Relaxed structures from a DFT study of interstitial C near the interface of SiO2 on the polar faces of 4H-SiC

They can include metastable forms and reference structures, such as a clean host or a free molecule. Learned potentials proposed many of the starting structures, and made any amorphous part.

A periodic cell (C92H8O63Si120, charge +2), relaxed in r2SCAN:
283
Lattice="11.0972 0 0 -0.4268 11.089 0 -0.8096 0.6209 25.9901" pbc="T T T"
C 4.051 4.645 0.49
C 4.919 1.647 0.644
C 3.167 7.636 0.611
C 7.957 1.05 0.714
C 1.879 2.393 0.747
C 0.961 5.304 0.702
C 6.157 6.871 0.685
C 8.275 9.034 0.693
C 2.312 10.571 0.744
C 10.846 0.118 0.752
C 10.006 3.057 0.77
C 7.024 3.896 0.76
C 9.185 6.069 0.787
C 0.183 8.299 0.787
C 5.297 9.827 0.77
Si 3.616 2.914 1.225
Si 2.751 5.871 1.157
Si 6.582 2.185 1.334
Si 5.729 5.142 1.278
Si 7.845 7.339 1.342
Si 4.872 8.098 1.318
Si 1.895 8.833 1.329
Si 7.024 10.333 1.254
Si 1.452 0.672 1.366
Si 0.593 3.585 1.373
Si 8.728 4.322 1.375
Si -0.229 6.608 1.427
Si 9.977 9.512 1.367
Si 4.024 11.055 1.351
Si 9.627 1.373 1.483
C 2.747 5.853 3.112
C 1.468 0.678 3.248
C 6.594 2.158 3.221
C 3.617 2.909 3.153
C 0.616 3.619 3.25
C 8.733 4.366 3.248
C 5.726 5.12 3.181
C 7.878 7.325 3.222
C 4.878 8.08 3.204
C 1.905 8.815 3.219
C 10.001 9.529 3.248
C 7.035 10.32 3.178
C 4.034 11.044 3.231
C 9.601 1.397 3.318
C -0.222 6.58 3.274
Si 3.182 1.19 3.846
Si 5.306 3.398 3.831
Si 2.337 4.137 3.811
Si 7.435 5.603 3.845
Si 4.447 6.352 3.813
Si 1.498 7.087 3.843
Si 6.588 8.583 3.826
Si 6.168 0.439 3.851
Si 0.208 1.906 3.91
Si 8.296 2.643 3.879
Si 10.442 4.854 3.881
Si 9.579 7.818 3.882
Si 3.605 9.319 3.855
Si 0.619 10.039 3.87
Si 8.724 10.762 3.889
C 6.174 0.427 5.744
C 3.187 1.183 5.749
C 5.316 3.39 5.732
C 2.344 4.136 5.723
C 7.444 5.605 5.737
C 4.455 6.352 5.718
C 1.495 7.084 5.738
C 6.594 8.574 5.726
C 0.203 1.908 5.784
C 8.3 2.643 5.76
C 10.444 4.86 5.76
C 9.588 7.817 5.763
C 3.611 9.313 5.75
C 0.625 10.04 5.765
C 8.728 10.764 5.77
Si 1.485 0.679 6.395
Si 9.583 1.405 6.38
Si 6.591 2.148 6.37
Si 3.616 2.903 6.376
Si 0.642 3.638 6.374
Si 8.731 4.371 6.368
Si 5.734 5.119 6.353
Si 2.765 5.852 6.374
Si -0.212 6.587 6.367
Si 7.869 7.335 6.358
Si 4.888 8.075 6.363
Si 1.911 8.807 6.382
Si 10.016 9.541 6.393
Si 7.02 10.287 6.389
Si 4.041 11.036 6.381
C 8.737 4.372 8.246
C 5.733 5.125 8.238
C -0.206 6.595 8.244
C 7.87 7.345 8.236
C 1.484 0.684 8.284
C 9.582 1.405 8.252
C 6.589 2.143 8.252
C 3.618 2.901 8.274
C 0.648 3.642 8.254
C 2.763 5.854 8.273
C 4.894 8.076 8.26
C 1.913 8.81 8.275
C 10.018 9.548 8.277
C 7.021 10.292 8.281
C 4.042 11.035 8.279
Si 7.001 3.872 8.838
Si 9.172 6.127 8.831
Si 7.881 0.93 8.913
Si 4.891 1.669 8.927
Si 1.916 2.414 8.918
Si 10.044 3.118 8.851
Si 4.042 4.622 8.912
Si 1.059 5.357 8.911
Si 6.174 6.843 8.886
Si 3.196 7.576 8.909
Si 0.204 8.313 8.899
Si 8.306 9.058 8.904
Si 5.317 9.797 8.915
Si 2.338 10.538 8.906
Si -0.658 11.278 8.906
C 10.057 3.107 10.713
C 6.993 3.868 10.691
C 9.176 6.136 10.682
C 7.885 0.937 10.822
C 4.892 1.675 10.85
C 1.916 2.425 10.823
C 4.05 4.628 10.819
C 1.06 5.354 10.823
C 6.182 6.843 10.787
C 3.204 7.578 10.819
C 0.204 8.309 10.795
C 8.308 9.059 10.799
C 5.319 9.799 10.825
C 2.338 10.541 10.798
C -0.661 11.288 10.797
Si 8.74 4.373 11.112
Si 1.477 0.694 11.406
Si 5.779 5.111 11.402
Si -0.244 6.575 11.414
Si 7.896 7.316 11.399
Si 1.907 8.814 11.399
Si 10.022 9.559 11.406
Si 7.032 10.294 11.443
Si 9.59 1.439 11.459
Si 6.615 2.183 11.451
Si 3.611 2.923 11.49
Si 0.608 3.631 11.461
Si 2.772 5.853 11.457
Si 4.913 8.071 11.45
Si 4.034 11.034 11.454
C 8.752 4.354 12.837
C 1.484 0.692 13.261
C 5.826 5.101 13.288
C -0.263 6.547 13.329
C 7.919 7.284 13.294
C 1.894 8.803 13.288
C 10.035 9.571 13.28
C 7.034 10.29 13.329
C 9.586 1.46 13.434
C 6.63 2.198 13.38
C 3.597 2.946 13.442
C 0.569 3.626 13.412
C 2.791 5.862 13.364
C 4.939 8.053 13.416
C 4.038 11.033 13.379
Si 7.649 5.452 13.821
Si 8.363 2.893 13.895
Si 10.207 4.801 13.874
Si 1.45 7.078 13.911
Si 9.611 7.83 13.875
Si 3.594 9.273 13.891
Si 0.637 10.064 13.882
Si 8.739 10.787 13.948
Si 6.199 0.454 13.968
Si 3.159 1.196 13.955
Si 0.221 1.875 14.005
Si 5.357 3.429 13.972
Si 2.249 4.192 14.039
Si 4.549 6.295 13.953
Si 6.684 8.541 13.972
C 8.728 4.416 15.165
H 1.37 7.194 15.37
O 9.542 7.959 15.504
O 0.786 10.201 15.528
O 6.13 0.455 15.578
O 2.915 1.171 15.582
O 5.509 3.638 15.601
O 4.714 6.155 15.594
O 6.984 8.573 15.607
O 8.745 10.521 15.578
O 0.389 1.614 15.666
O 1.967 4.435 15.656
C 3.346 9.191 15.913
Si 1.546 0.562 16.238
Si 8.483 9.015 16.158
H 8.707 4.45 16.252
O 3.652 10.198 16.475
Si 5.141 4.895 16.558
H 10.399 1.747 17.128
Si 6.22 0.7 17.167
Si 2.328 4.944 17.153
O 7.488 1.679 17.348
O 2.27 6.563 17.292
O 3.843 4.477 17.43
Si 2.895 8.019 17.477
O 4.914 1.477 17.745
O 6.219 5.278 17.69
O 8.731 8.963 17.725
O 1.284 11.422 17.822
O 5.975 10.313 17.858
O 10.052 1.541 18.007
O 4.421 8.02 17.986
O 1.429 4.312 18.327
O 1.888 8.922 18.335
Si 8.617 2.129 18.413
O 8.687 3.76 18.491
O 8.955 6.479 18.71
Si 5.527 8.995 18.702
O 6.761 8.019 19.048
Si 8.379 7.978 18.959
Si 1.418 10.324 19.037
Si 4.588 2.176 19.174
Si 5.884 5.016 19.301
O 3.017 2.504 19.369
O 5.492 3.461 19.461
Si 8.713 5.056 19.471
Si 1.861 3.564 19.716
O -0.02 10.172 19.724
O 8.161 1.451 19.809
H 4.834 5.898 19.8
O 7.249 5.214 20.149
O 4.839 9.493 20.058
O 2.499 10.663 20.209
O 5.035 1.091 20.275
O 0.533 2.859 20.315
O 9.021 8.608 20.288
O 9.846 4.823 20.592
Si 4.054 10.736 20.708
O 2.385 4.621 20.863
Si 10.029 9.729 20.869
Si 8.622 1.185 21.327
Si -0.53 3.57 21.33
O 9.173 10.984 21.414
O 1.045 6.708 21.735
O 9.463 2.498 21.784
O -0.246 9.039 22.083
O 7.294 0.967 22.241
Si 1.627 5.249 22.161
O 4.48 10.668 22.268
O 0.38 4.239 22.521
Si 0.192 7.646 22.741
Si 5.59 11.526 23.094
O 9.96 6.802 23.184
O 2.523 5.522 23.487
O 5.201 1.565 23.875
O 1.14 7.922 24.036
O 8.818 4.472 24.095
O 4.1 3.711 24.218
O 9.768 2.042 24.32
O 5.076 5.997 24.302
O 3.937 8.195 24.258
O 6.689 8.241 24.274
O 2.386 10.13 24.325
O 8.702 10.381 24.33
O 6.146 10.648 24.321
O -0.009 11.232 24.323
O 2.593 1.606 24.365
Si 9.584 5.884 24.444
Si 3.669 5.19 24.582
Si 2.439 8.572 24.744
Si 4.047 2.22 24.752
Si 5.32 7.521 24.801
Si 7.313 9.673 24.825
Si 1.49 11.328 24.887
Si 9.628 11.629 24.873
Si 8.793 3.129 25.03
O 7.441 2.143 25.317
O -0.104 5.694 25.28
O 8.56 6.78 25.35
H 0.987 3.028 25.641
H 6.248 4.502 25.655
H -0.647 8.872 25.682
H 4.453 10.458 25.668

A periodic cell (C92H8O63Si120, charge +2), relaxed in r2SCAN:
283
Lattice="11.0972 0 0 -0.4268 11.089 0 -0.8096 0.6209 25.9901" pbc="T T T"
C 4.056 4.643 0.495
C 3.173 7.626 0.616
C 7.963 1.039 0.727
C 4.914 1.651 0.667
C 0.974 5.302 0.717
C 6.161 6.864 0.686
C 8.279 9.023 0.697
C 10.853 0.112 0.756
C 1.886 2.385 0.754
C 10.018 3.051 0.777
C 7.035 3.889 0.761
C 9.186 6.065 0.804
C 0.187 8.289 0.792
C 5.304 9.822 0.774
C 2.319 10.559 0.751
Si 3.619 2.911 1.236
Si 2.755 5.858 1.158
Si 6.597 2.177 1.332
Si 5.74 5.131 1.273
Si 7.857 7.319 1.338
Si 4.881 8.088 1.315
Si 1.899 8.819 1.329
Si 7.037 10.321 1.255
Si 1.462 0.663 1.366
Si 0.607 3.581 1.371
Si 8.741 4.316 1.374
Si -0.222 6.586 1.419
Si 9.987 9.498 1.363
Si 4.032 11.046 1.353
Si 9.636 1.365 1.484
C 2.759 5.845 3.117
C 6.604 2.152 3.224
C 3.624 2.904 3.162
C 5.738 5.112 3.181
C 7.885 7.318 3.225
C 4.888 8.073 3.205
C 1.914 8.806 3.222
C 10.01 9.521 3.249
C 7.044 10.311 3.182
C 4.043 11.037 3.235
C 1.477 0.67 3.251
C 9.612 1.389 3.322
C 0.627 3.611 3.254
C 8.744 4.356 3.252
C -0.212 6.572 3.278
Si 6.182 0.43 3.842
Si 3.193 1.181 3.84
Si 5.32 3.388 3.824
Si 2.348 4.13 3.807
Si 7.448 5.593 3.836
Si 4.459 6.341 3.803
Si 1.507 7.073 3.832
Si 6.603 8.571 3.817
Si 3.617 9.307 3.846
Si 0.22 1.897 3.904
Si 8.309 2.633 3.873
Si 10.454 4.845 3.874
Si 9.593 7.804 3.869
Si 0.629 10.027 3.861
Si 8.737 10.751 3.88
C 6.188 0.419 5.743
C 3.199 1.174 5.75
C 5.33 3.381 5.732
C 2.357 4.127 5.725
C 7.459 5.595 5.737
C 4.471 6.342 5.717
C 1.51 7.074 5.737
C 6.609 8.565 5.726
C 3.625 9.304 5.749
C 0.217 1.899 5.786
C 8.315 2.633 5.762
C 10.459 4.85 5.762
C 9.603 7.808 5.76
C 0.638 10.031 5.764
C 8.742 10.756 5.769
Si 5.748 5.109 6.339
Si -0.199 6.579 6.349
Si 7.885 7.327 6.342
Si 4.905 8.066 6.344
Si 1.498 0.671 6.382
Si 9.596 1.396 6.369
Si 6.605 2.14 6.357
Si 3.629 2.895 6.362
Si 0.656 3.629 6.363
Si 8.745 4.362 6.357
Si 2.78 5.843 6.357
Si 1.925 8.8 6.362
Si 10.028 9.533 6.377
Si 7.035 10.28 6.373
Si 4.055 11.029 6.365
C 6.609 2.132 8.25
C 8.757 4.36 8.25
C 5.753 5.109 8.235
C -0.188 6.583 8.242
C 7.892 7.332 8.231
C 1.5 0.673 8.285
C 9.6 1.393 8.253
C 3.634 2.89 8.272
C 0.666 3.628 8.255
C 2.783 5.841 8.271
C 4.915 8.064 8.251
C 1.93 8.8 8.268
C 10.035 9.538 8.276
C 7.042 10.284 8.275
C 4.058 11.027 8.275
Si 10.062 3.106 8.841
Si 7.021 3.859 8.828
Si 9.19 6.113 8.814
Si 7.898 0.922 8.9
Si 4.911 1.665 8.908
Si 1.934 2.403 8.907
Si 4.062 4.607 8.89
Si 1.075 5.344 8.885
Si 6.196 6.827 8.86
Si 3.216 7.567 8.874
Si 0.219 8.303 8.872
Si 8.32 9.048 8.885
Si 5.338 9.79 8.887
Si 2.354 10.529 8.882
Si -0.643 11.269 8.894
C 10.079 3.092 10.714
C 7.021 3.851 10.692
C 9.197 6.118 10.686
C 7.905 0.929 10.827
C 4.914 1.675 10.843
C 1.937 2.409 10.829
C 4.076 4.605 10.82
C 1.08 5.339 10.82
C 6.209 6.821 10.765
C 3.227 7.566 10.798
C 0.22 8.297 10.791
C 8.323 9.046 10.792
C 5.342 9.791 10.798
C 2.357 10.533 10.793
C -0.642 11.273 10.8
Si 8.766 4.348 11.11
Si 1.931 8.804 11.335
Si 1.493 0.679 11.401
Si 5.812 5.091 11.382
Si 2.804 5.833 11.387
Si -0.225 6.56 11.364
Si 7.917 7.302 11.38
Si 4.955 8.056 11.393
Si 10.031 9.548 11.391
Si 7.051 10.287 11.423
Si 4.066 11.033 11.407
Si 9.614 1.424 11.454
Si 6.636 2.171 11.451
Si 3.628 2.9 11.493
Si 0.628 3.608 11.452
C 8.78 4.34 12.84
C 1.505 0.667 13.267
C 5.856 5.078 13.276
C 7.947 7.265 13.283
C 4.981 8.046 13.329
C 1.912 8.794 13.305
C 10.039 9.552 13.271
C 7.049 10.283 13.319
C 4.07 11.051 13.314
C 6.647 2.188 13.414
C 0.59 3.609 13.418
C 2.831 5.843 13.351
C -0.233 6.533 13.385
C 9.613 1.446 13.455
C 3.604 2.924 13.486
Si 1.493 7.043 13.599
Si 7.677 5.437 13.814
Si 3.69 9.316 13.781
Si 8.387 2.877 13.902
Si 10.227 4.76 13.888
Si 4.618 6.3 13.897
Si 9.617 7.831 13.886
Si 6.709 8.53 13.934
Si 0.615 10.057 13.883
Si 8.747 10.775 13.95
Si 6.212 0.437 13.968
Si 3.181 1.147 13.967
Si 0.256 1.853 14.023
Si 5.37 3.421 13.999
Si 2.255 4.175 14.048
C 8.75 4.404 15.174
H 3.193 7.62 15.443
O 4.773 6.206 15.544
O 9.533 7.948 15.515
C 3.285 8.716 15.485
O 0.683 10.16 15.528
O 2.99 0.935 15.595
O 5.481 3.672 15.633
O 1.938 4.541 15.643
O 6.964 8.545 15.575
O 8.725 10.496 15.579
O 5.584 11.432 15.576
O 0.489 1.615 15.686
Si 8.447 8.992 16.157
Si 1.566 0.473 16.26
H 8.73 4.444 16.26
Si 5.138 4.965 16.554
O 2.975 9.202 16.588
H 10.36 1.78 17.11
Si 2.275 5.066 17.141
Si 6.118 0.607 17.165
O 2.145 6.713 17.219
O 7.393 1.572 17.378
O 3.801 4.657 17.413
O 4.804 1.377 17.728
O 6.199 5.364 17.693
O 8.635 8.933 17.73
O 5.788 10.203 17.834
O 1.286 11.307 17.847
Si 2.726 8.053 17.887
O 9.977 1.516 17.955
O 1.4 4.435 18.325
O 4.265 7.952 18.294
Si 8.543 2.08 18.407
O 8.603 3.718 18.477
O 8.869 6.457 18.715
O 1.687 8.842 18.775
Si 5.44 8.977 18.843
Si 8.322 7.963 18.988
Si 4.531 2.171 19.121
O 6.702 8.03 19.148
Si 1.317 10.391 19.213
O 2.971 2.562 19.27
O 5.477 3.442 19.288
Si 5.851 5.007 19.288
Si 8.658 5.018 19.465
Si 1.84 3.626 19.689
O 8.143 1.405 19.818
H 4.788 5.836 19.84
O -0.137 10.389 19.858
O 7.201 5.163 20.162
O 4.805 9.585 20.173
O 4.98 1.167 20.289
O 0.52 2.892 20.259
O 9.029 8.601 20.274
O 2.444 10.775 20.316
O 9.811 4.802 20.562
O 2.385 4.65 20.844
Si 4.006 10.837 20.8
Si 9.948 9.747 20.949
Si -0.536 3.569 21.31
Si 8.572 1.192 21.359
O 9.015 10.927 21.519
O 1.028 6.717 21.725
O 9.48 2.475 21.755
O -0.277 9.031 22.101
Si 1.624 5.266 22.16
O 7.233 1.074 22.259
O 4.426 10.793 22.345
O 0.383 4.237 22.485
Si 0.178 7.637 22.761
O 9.958 6.781 23.19
Si 5.588 11.59 23.165
O 2.522 5.545 23.474
O 5.241 1.617 23.985
O 1.141 7.914 24.036
O 8.836 4.454 24.092
O 4.032 3.709 24.206
O 9.789 2.033 24.311
O 5.071 5.986 24.3
O 3.937 8.181 24.255
O 6.681 8.242 24.266
O 2.384 10.112 24.325
O 8.712 10.37 24.34
O 6.168 10.647 24.315
O -0.003 11.218 24.325
O 2.604 1.581 24.366
Si 9.589 5.87 24.468
Si 3.655 5.196 24.591
Si 4.025 2.237 24.795
Si 5.323 7.51 24.806
Si 2.442 8.558 24.755
Si 7.323 9.66 24.835
Si 1.494 11.31 24.898
Si 9.637 11.623 24.883
Si 8.815 3.117 25.039
O 7.479 2.119 25.323
O -0.089 5.664 25.277
O 8.552 6.764 25.346
H 1.001 3.019 25.648
H 6.26 4.497 25.655
H -0.641 8.864 25.687
H 4.459 10.454 25.671

A periodic cell (C92H8O63Si120, charge +2), relaxed in r2SCAN:
283
Lattice="11.0972 0 0 -0.4268 11.089 0 -0.8096 0.6209 25.9901" pbc="T T T"
C 4.057 4.63 0.482
C 4.924 1.631 0.637
C 3.167 7.627 0.608
C 7.956 1.038 0.722
C 0.97 5.302 0.716
C 6.154 6.861 0.684
C 8.269 9.027 0.688
C 10.847 0.111 0.756
C 1.881 2.383 0.753
C 10.008 3.051 0.774
C 7.032 3.89 0.764
C 9.181 6.067 0.809
C 0.181 8.289 0.792
C 5.302 9.817 0.774
C 2.312 10.559 0.751
Si 2.754 5.853 1.149
Si 3.622 2.899 1.221
Si 6.593 2.175 1.329
Si 5.736 5.128 1.273
Si 7.85 7.321 1.337
Si 4.876 8.085 1.315
Si 1.894 8.818 1.329
Si 7.031 10.321 1.259
Si 1.456 0.662 1.369
Si 0.603 3.58 1.369
Si 8.736 4.318 1.379
Si -0.225 6.586 1.423
Si 9.98 9.498 1.362
Si 4.03 11.041 1.35
Si 9.63 1.365 1.481
C 2.76 5.847 3.113
C 6.601 2.154 3.224
C 3.627 2.902 3.154
C 5.736 5.114 3.182
C 7.883 7.322 3.225
C 4.886 8.075 3.206
C 1.913 8.807 3.223
C 10.007 9.523 3.25
C 7.042 10.314 3.184
C 4.042 11.039 3.234
C 1.475 0.671 3.253
C 9.608 1.391 3.321
C 0.625 3.613 3.253
C 8.743 4.36 3.256
C -0.213 6.575 3.281
Si 6.18 0.433 3.845
Si 3.193 1.183 3.841
Si 5.319 3.391 3.825
Si 2.349 4.13 3.803
Si 7.446 5.598 3.839
Si 4.458 6.344 3.806
Si 1.507 7.075 3.835
Si 6.601 8.574 3.821
Si 3.616 9.309 3.849
Si 0.218 1.9 3.905
Si 8.307 2.637 3.875
Si 10.454 4.848 3.878
Si 9.591 7.807 3.874
Si 0.628 10.029 3.865
Si 8.736 10.754 3.884
C 6.19 0.425 5.748
C 5.332 3.389 5.736
C 2.36 4.133 5.725
C 7.46 5.603 5.742
C 4.473 6.349 5.721
C 1.512 7.08 5.742
C 6.61 8.572 5.731
C 3.203 1.181 5.753
C 0.219 1.905 5.788
C 8.316 2.64 5.765
C 10.46 4.858 5.766
C 9.604 7.814 5.766
C 3.627 9.31 5.753
C 0.64 10.036 5.769
C 8.744 10.762 5.774
Si 5.749 5.118 6.346
Si 1.501 0.676 6.386
Si 9.599 1.403 6.372
Si 6.607 2.148 6.362
Si 3.632 2.903 6.368
Si 0.659 3.637 6.366
Si 8.747 4.371 6.362
Si 2.783 5.851 6.364
Si -0.196 6.587 6.358
Si 7.886 7.334 6.351
Si 4.906 8.073 6.354
Si 1.928 8.805 6.372
Si 10.031 9.539 6.386
Si 7.036 10.286 6.38
Si 4.058 11.034 6.372
C 5.755 5.124 8.245
C 7.895 7.344 8.243
C 1.507 0.681 8.289
C 9.605 1.403 8.256
C 6.613 2.144 8.257
C 3.641 2.902 8.281
C 0.67 3.64 8.257
C 8.759 4.374 8.255
C 2.788 5.853 8.28
C -0.182 6.595 8.251
C 4.918 8.074 8.265
C 1.938 8.808 8.279
C 10.042 9.546 8.286
C 7.046 10.292 8.284
C 4.065 11.034 8.283
Si 10.065 3.119 8.841
Si 7.023 3.875 8.835
Si 9.196 6.128 8.825
Si 7.903 0.932 8.904
Si 4.916 1.672 8.916
Si 1.939 2.413 8.908
Si 4.066 4.623 8.905
Si 1.081 5.357 8.895
Si 6.199 6.841 8.878
Si 3.222 7.577 8.896
Si 0.231 8.315 8.891
Si 8.328 9.06 8.897
Si 5.343 9.797 8.904
Si 2.362 10.537 8.896
Si -0.635 11.28 8.898
C 10.081 3.11 10.712
C 7.023 3.875 10.7
C 9.209 6.14 10.696
C 7.911 0.941 10.828
C 1.943 2.422 10.826
C 4.078 4.626 10.84
C 1.088 5.354 10.829
C 6.215 6.84 10.79
C 3.236 7.578 10.827
C 0.241 8.313 10.812
C 8.337 9.062 10.807
C 5.351 9.797 10.823
C 2.369 10.543 10.805
C -0.631 11.29 10.803
C 4.921 1.681 10.85
Si 8.771 4.371 11.113
Si 1.507 0.693 11.4
Si 9.62 1.441 11.446
Si 6.645 2.19 11.443
Si 0.632 3.624 11.443
Si 5.814 5.114 11.407
Si 2.801 5.853 11.426
Si -0.209 6.578 11.386
Si 7.927 7.32 11.396
Si 4.958 8.066 11.437
Si 1.953 8.82 11.386
Si 10.051 9.565 11.399
Si 7.062 10.3 11.437
Si 4.074 11.037 11.434
Si 3.636 2.912 11.486
C 8.786 4.368 12.843
C 1.524 0.687 13.269
C 5.854 5.109 13.312
C 7.959 7.289 13.306
C 10.071 9.575 13.283
C 7.066 10.302 13.34
C 9.62 1.467 13.439
C 6.661 2.216 13.387
C 0.593 3.623 13.397
C 2.819 5.861 13.412
C -0.214 6.556 13.386
C 4.985 8.055 13.401
C 1.969 8.82 13.35
C 4.085 11.041 13.353
C 3.619 2.934 13.456
Si 1.502 7.089 13.729
Si 7.686 5.456 13.832
Si 8.397 2.899 13.894
Si 10.239 4.782 13.884
Si 9.639 7.848 13.88
Si 3.708 9.308 13.89
Si 0.664 10.075 13.888
Si 8.773 10.801 13.944
Si 6.231 0.476 13.959
Si 3.206 1.17 13.959
Si 0.259 1.874 13.995
Si 5.376 3.433 13.981
Si 2.262 4.157 14.037
Si 4.596 6.308 13.967
Si 6.728 8.551 13.973
C 8.766 4.414 15.177
O 9.591 7.976 15.514
O 0.793 10.184 15.544
O 6.072 0.514 15.571
O 3.011 1.028 15.598
O 5.462 3.642 15.62
O 1.943 4.367 15.65
O 4.672 6.161 15.625
O 7.029 8.585 15.618
O 3.939 9.266 15.63
O 8.784 10.541 15.579
O 0.473 1.632 15.659
H 1.168 7.743 15.665
Si 1.587 0.546 16.233
Si 8.528 9.038 16.158
H 8.749 4.443 16.263
Si 5.069 4.879 16.587
C 3.611 8.56 16.634
Si 1.86 7.864 17.011
Si 6.221 0.859 17.127
H 10.41 1.794 17.09
Si 2.207 4.769 17.193
O 7.47 1.851 17.302
O 3.764 4.473 17.461
O 1.945 6.348 17.459
O 4.423 8.398 17.601
O 4.879 1.545 17.728
O 6.142 5.235 17.73
O 8.803 8.979 17.723
O 1.283 11.408 17.822
O 10.03 1.542 17.943
O 6.077 10.503 17.854
O 1.38 8.839 18.177
O 1.331 4.019 18.3
Si 8.627 2.174 18.393
O 8.731 3.797 18.504
Si 5.617 9.152 18.568
O 8.94 6.498 18.749
O 6.73 8.037 18.835
Si 8.365 8 18.934
Si 1.255 10.271 19.003
Si 4.527 2.139 19.207
Si 5.833 4.978 19.348
O 2.955 2.397 19.459
O 5.408 3.431 19.546
Si 8.702 5.069 19.509
O 8.162 1.45 19.762
Si 1.764 3.435 19.769
H 4.805 5.894 19.836
O -0.146 10.267 19.76
O 4.817 9.411 19.91
O 2.461 10.425 20.085
O 4.963 0.964 20.208
O 7.22 5.193 20.152
O 8.889 8.666 20.291
O 0.433 2.767 20.395
O 9.829 4.831 20.63
Si 3.998 10.605 20.64
O 2.282 4.568 20.833
Si 9.932 9.749 20.911
Si 8.534 1.195 21.317
Si -0.605 3.553 21.393
O 9.09 11.002 21.466
O 1.018 6.677 21.739
O 9.325 2.529 21.8
O -0.3 9.002 22.047
O 7.166 0.945 22.146
Si 1.587 5.215 22.171
O 4.449 10.534 22.186
O 0.337 4.212 22.554
Si 0.172 7.629 22.748
Si 5.514 11.449 23.046
O 9.947 6.79 23.196
O 2.527 5.463 23.463
O 5.09 1.471 23.803
O 1.146 7.936 24.008
O 8.822 4.461 24.093
O 4.142 3.688 24.212
O 9.767 2.033 24.317
O 5.064 5.992 24.284
O 3.934 8.193 24.252
O 6.678 8.231 24.265
O 2.387 10.139 24.324
O 8.683 10.385 24.325
O 6.13 10.62 24.268
O -0.021 11.208 24.324
O 2.548 1.622 24.381
Si 9.582 5.874 24.472
Si 3.676 5.161 24.58
Si 4.027 2.198 24.748
Si 2.44 8.577 24.747
Si 5.314 7.51 24.804
Si 7.3 9.663 24.823
Si 1.475 11.325 24.9
Si 9.62 11.622 24.882
Si 8.788 3.121 25.037
O 7.43 2.138 25.308
O -0.092 5.673 25.274
O 8.547 6.766 25.352
H 0.989 3.015 25.648
H 6.257 4.499 25.659
H -0.646 8.862 25.687
H 4.46 10.453 25.672
